Relaxed crystal structures

VBO4 (I41/amd), no spin, relaxed in r2SCAN:
{"group": "I4_1/amd", "origin": 2, "cell": {"a": 5.968, "c": 5.335}, "sites": [["V", "4a", 0, 0.75, 0.125], ["B", "4b", 0, 0.25, 0.375], ["O", "16h", 0, 0.0694, 0.1922]]}

SnSiO4 (I41/amd), no spin, relaxed in r2SCAN:
{"group": "I4_1/amd", "origin": 2, "cell": {"a": 6.469, "c": 6.065}, "sites": [["Sn", "4a", 0, 0.75, 0.125], ["Si", "4b", 0, 0.25, 0.375], ["O", "16h", 0, 0.0636, 0.1945]]}

ScCrO4 (I41/amd), relaxed in r2SCAN:
{"group": "I4_1/amd", "origin": 2, "cell": {"a": 6.768, "c": 6.07}, "sites": [["Sc", "4a", 0, 0.75, 0.125], ["Cr", "4b", 0, 0.25, 0.375], ["O", "16h", 0, 0.0591, 0.1962]]}
